Relaxed crystal structures

Cs2CuBeF6 (P21/m), relaxed in r2SCAN:
{"group": "P2_1/m", "cell": {"a": 6.225, "b": 5.542, "c": 12.42, "beta": 110.55}, "sites": [["Cu", "2a", 0, 0, 0], ["Cs", "2e", 0.784, 0.25, 0.5309], ["Cs", "2e", 0.6199, 0.25, 0.1694], ["Be", "2e", 0.2487, 0.25, 0.2992], ["F", "2e", 0.1747, 0.25, 0.959], ["F", "2e", 0.7697, 0.25, 0.9607], ["F", "2e", 0.1088, 0.25, 0.1645], ["F", "2e", 0.0733, 0.25, 0.3636], ["F", "4f", 0.406, 0.0281, 0.3303]]}

Cs3MgF5 (P63/mcm), no spin, relaxed in r2SCAN:
{"group": "P6_3/mcm", "cell": {"a": 8.527, "c": 5.948}, "sites": [["Mg", "2b", 0, 0, 0], ["Cs", "6g", 0.6007, 0, 0.25], ["F", "6g", 0.1706, 0, 0.25], ["F", "4d", "1/3", "2/3", 0]]}

Cs2CuBeF6 (Pc), relaxed in r2SCAN:
{"group": "Pc", "cell": {"a": 6.175, "b": 11.883, "c": 5.132, "beta": 92.66}, "sites": [["Cu", "2a", 0, 0.0011, 0], ["Cs", "2a", -0.0035, 0.6735, 0.2175], ["Cs", "2a", 0.5002, 0.1406, 0.2502], ["Be", "2a", 0.4981, 0.4296, 0.1621], ["F", "2a", -0.0011, 0.1227, 0.2523], ["F", "2a", 0.2224, 0.9271, 0.2028], ["F", "2a", 0.7779, 0.9256, 0.2959], ["F", "2a", 0.495, 0.4648, -0.1452], ["F", "2a", 0.2917, 0.3631, 0.2], ["F", "2a", 0.709, 0.3661, 0.2163]]}
